Relaxed surfaces of FeMoF6 (C2/m)

Miller indices refer to the conventional cell with roughly a = 13.1 Å, b = 7.6 Å, c = 7.7 Å, beta = 90.2°. A slab's termination, or an adsorbate's site, needn't be the most stable one. Unless it was free, the lattice is the bulk crystal's, which may come from another functional.

A (001) slab (36 F, 6 Fe and 6 Mo atoms, net moment 4.2 μB), relaxed in r2SCAN+U with the first 21 atoms held:
48
Lattice="7.5351 0 0 -3.657 6.5756 0 0 0 28.3983" pbc="T T F"
Mo -1.805 3.267 11.467
Mo 1.962 3.267 11.467
Mo 0.134 6.555 11.467
F 3.846 3.88 11.939
F 2.33 1.32 11.952
F -1.22 5.138 11.992
F 4.346 0.015 13.446
F 5.963 2.763 13.446
F 1.485 3.554 13.444
F 2.461 1.383 14.958
F 3.852 3.724 14.97
F -1.151 5.095 14.952
Fe -1.798 3.26 15.298
Fe 1.97 3.26 15.298
Fe 0.141 6.548 15.298
F 5.091 1.426 15.643
F 0.088 2.796 15.625
F 1.479 5.137 15.637
F -2.024 3.758 17.149
F -0.406 6.506 17.15
F 2.455 2.967 17.151
F 2.427 1.495 7.063
F 3.804 3.759 7.146
F -1.144 5.087 7.068
F 5.131 1.454 7.476
F 1.531 5.065 7.546
F 0.17 2.811 7.64
Fe -1.802 3.323 7.616
Fe 0.103 6.566 7.584
Fe 2.04 3.244 7.677
F 2.486 2.964 9.495
F -2.05 3.777 9.51
F -0.431 6.536 9.516
F 5.141 1.4 10.912
F 1.585 5.201 10.942
F 0.084 2.666 10.96
F 5.031 1.427 18.561
F -0.045 2.672 18.609
F 1.457 5.294 18.61
Mo 3.734 0.011 19.144
Mo 1.85 3.309 19.113
Mo 5.66 3.27 19.154
F 2.272 1.285 19.425
F 3.796 3.916 19.48
F -1.265 5.164 19.611
F 4.315 0.097 20.872
F 5.843 2.697 20.912
F 1.213 3.704 20.866

A (100) slab (72 F, 12 Fe and 12 Mo atoms, net moment 8 μB), relaxed in r2SCAN+U with the first 24 atoms held:
96
Lattice="7.6621 0 0 0.0079 15.2681 0 0 0 27.5608" pbc="T T F"
F 0.341 1.345 12.394
F 0.356 6.255 12.403
F 0.345 8.979 12.394
F 0.36 13.89 12.403
F 3.373 1.474 12.471
F 3.362 6.133 12.476
F 3.377 9.108 12.471
F 3.366 13.767 12.476
F 5.829 7.618 13.219
F 5.832 15.252 13.219
Fe 0.021 7.623 13.78
Mo 3.852 7.623 13.78
Fe 0.025 15.257 13.78
Mo 3.856 15.257 13.78
F 1.876 7.628 14.342
F 1.88 15.262 14.342
F 4.338 1.479 15.085
F 4.327 6.138 15.09
F 4.342 9.113 15.085
F 4.331 13.772 15.09
F 7.344 1.357 15.157
F 7.359 6.268 15.167
F 7.348 8.991 15.157
F 7.363 13.902 15.167
F 5.908 3.812 6.392
F 1.527 11.413 6.579
Fe 5.8 3.812 8.136
Mo 1.832 11.433 8.434
F 3.438 10.059 8.495
F 3.435 12.811 8.501
F 4.417 2.527 8.642
F 4.42 5.093 8.651
F 0.233 10.068 8.745
F 7.052 2.488 8.816
F 7.065 5.145 8.804
F 0.248 12.783 8.757
F 1.793 1.664 10.042
F 1.801 5.948 10.047
F 4.319 7.617 10.066
F 4.321 15.262 10.059
F 7.194 0.008 10.2
F 7.197 7.603 10.209
F 1.796 8.912 10.316
F 1.799 13.964 10.312
Mo 3.799 1.923 10.517
Mo 3.805 5.688 10.522
Mo 3.707 9.506 10.456
Mo 3.709 13.375 10.459
Fe 7.615 1.902 10.579
Fe 7.62 5.709 10.58
Fe 7.604 9.495 10.557
Fe 7.605 13.385 10.556
F 5.732 9.929 10.684
F 2.938 11.441 10.7
F 5.733 12.95 10.686
F 0.285 3.806 10.978
F 0.292 11.433 10.99
F 5.751 2.216 11.089
F 3.294 3.806 11.063
F 5.756 5.392 11.093
F 1.945 2.22 16.468
F 4.406 3.806 16.497
F 1.949 5.396 16.471
F 7.415 3.807 16.583
F 7.416 11.447 16.571
F 1.975 9.93 16.874
F 4.77 11.44 16.86
F 1.976 12.951 16.877
Fe 0.081 1.903 16.98
Mo 3.896 1.925 17.039
Fe 0.085 5.71 16.982
Mo 3.902 5.689 17.044
Fe 0.104 9.495 17.005
Fe 0.105 13.385 17.004
Mo 3.999 9.505 17.102
Mo 4.001 13.375 17.105
F 5.91 8.917 17.249
F 5.912 13.968 17.245
F 0.503 0.009 17.351
F 0.506 7.604 17.361
F 5.9 1.664 17.514
F 5.907 5.948 17.519
F 3.387 7.618 17.502
F 3.389 15.264 17.495
F 0.648 5.124 18.745
F 0.636 2.467 18.757
F 7.46 10.097 18.804
F 7.475 12.813 18.815
F 3.281 2.519 18.909
F 3.284 5.085 18.919
F 4.273 10.069 19.06
Mo 5.876 11.447 19.127
F 4.27 12.822 19.066
Fe 1.9 3.8 19.425
F 6.181 11.468 20.981
F 1.792 3.8 21.169

A (110) slab (36 F, 6 Fe and 6 Mo atoms, net moment 4 μB), relaxed in r2SCAN+U with the first 19 atoms held:
48
Lattice="7.5351 0 0 0.0154 7.6621 0 0 0 27.7374" pbc="T T F"
F 0.452 5.822 12.416
Fe 7.425 0.012 12.455
F 6.877 1.864 12.494
Mo 7.432 3.843 12.455
F 1.358 3.36 13.797
F 1.227 0.354 13.866
F 6.078 4.371 13.872
F 6.147 7.331 13.909
F 3.609 4.32 15.13
F 5.26 1.868 15.242
F 3.616 7.352 15.28
F 1.248 5.826 15.453
Fe 1.718 0.018 15.743
Fe 5.485 0.018 15.743
Mo 1.726 3.849 15.743
Mo 5.493 3.849 15.743
F 2.203 1.871 16.033
F 7.371 0.346 16.207
F 5.727 5.829 16.244
F 2.096 6.955 7.451
F 3.633 3.772 7.762
F 7.335 3.951 8.415
F 1.676 1.758 8.617
F 5.06 5.88 8.814
F 7.21 7.422 8.799
Mo 1.858 3.739 9.082
Mo 5.298 3.859 9.079
Fe 1.67 7.531 9.086
F 5.588 1.819 9.206
Fe 5.441 7.611 9.471
F 3.556 0.179 9.673
F 1.799 5.685 9.737
F 3.595 3.607 10.182
F 1.036 3.264 10.876
F 6.126 4.29 10.924
F 1.039 0.332 10.966
F 5.898 7.309 11.256
F 7.377 3.396 16.382
F 5.037 0.447 17.544
F 2.054 7.288 17.582
F 4.769 3.496 17.664
F 2.269 4.228 17.721
Fe 3.554 0.043 18.778
F 3.136 1.856 19.302
Mo 3.56 3.867 19.27
F 3.99 5.876 19.255
F 4.99 3.543 20.392
F 2.196 4.205 20.469

A (11-1) slab (54 F, 9 Fe and 9 Mo atoms, net moment 8 μB), relaxed in r2SCAN+U with the first 32 atoms held:
72
Lattice="7.5351 0 0 3.6724 10.1058 0 0 0 30.1952" pbc="T T F"
F 7.377 9.382 12.2
F 8.762 5.465 12.276
F 5.26 7.51 12.335
F 5.956 0.872 12.587
F 7.972 2.856 12.603
F 6.132 4.973 12.754
F 9.738 8.028 12.934
F 1.236 0.056 13.188
F 3.6 5.881 13.782
Mo 7.417 1.378 13.92
Fe 5.485 6.431 13.92
Fe 9.253 6.431 13.92
F 7.371 6.982 14.059
F 6.063 2.701 14.652
F 8.768 4.835 14.906
F 4.839 7.89 15.086
F 10.534 10.007 15.237
F 1.342 1.884 15.253
F 5.711 5.352 15.505
F 3.593 3.481 15.64
F 9.744 7.398 15.565
Mo 1.71 3.522 16.413
Mo 5.478 3.522 16.413
Fe 3.546 8.575 16.413
F 7.362 3.564 17.185
F 5.244 1.692 17.321
F 4.884 9.752 17.261
F 2.078 5.16 17.573
F 4.094 7.143 17.589
F 9.789 9.26 17.74
F 2.187 2.209 17.92
F 4.893 4.343 18.174
F 5.798 2.58 7.28
F 8.111 8.449 7.743
F 6.008 6.401 7.879
F 8.614 5.824 8.056
Mo 7.441 7.092 8.782
F 7.581 1.715 9.03
Fe 5.675 2.181 8.994
F 3.759 2.615 8.982
Fe 1.878 2.355 9.256
F 6.206 8.497 9.65
F 5.187 0.513 9.831
F 8.697 3.95 10.146
F 8.79 7.701 10.187
F 6.913 5.938 10.338
F 6.033 3.357 10.483
F 2.22 1.044 10.689
F 3.609 9.266 10.654
Mo 5.513 9.318 11.419
Mo 9.251 9.326 11.399
Fe 7.415 4.356 11.464
F 3.629 0.097 18.835
Fe 1.704 0.56 18.892
Fe 5.518 0.577 18.877
Mo 3.531 5.711 18.93
F 7.362 1.138 19.089
F 9.898 7.108 19.823
F 4.943 2.146 20.023
F 4.986 8.997 19.97
F 2.909 4.242 20.267
F 4.835 6.211 20.433
F 7.302 7.469 20.437
F 9.318 9.733 20.528
F 2.152 1.443 20.702
Fe 3.498 2.657 21.068
Mo 5.586 7.835 21.454
Mo 9.034 7.89 21.494
F 3.597 8.053 22.18
F 8.697 6.25 22.448
F 7.109 8.719 22.538
F 3.922 2.853 22.756
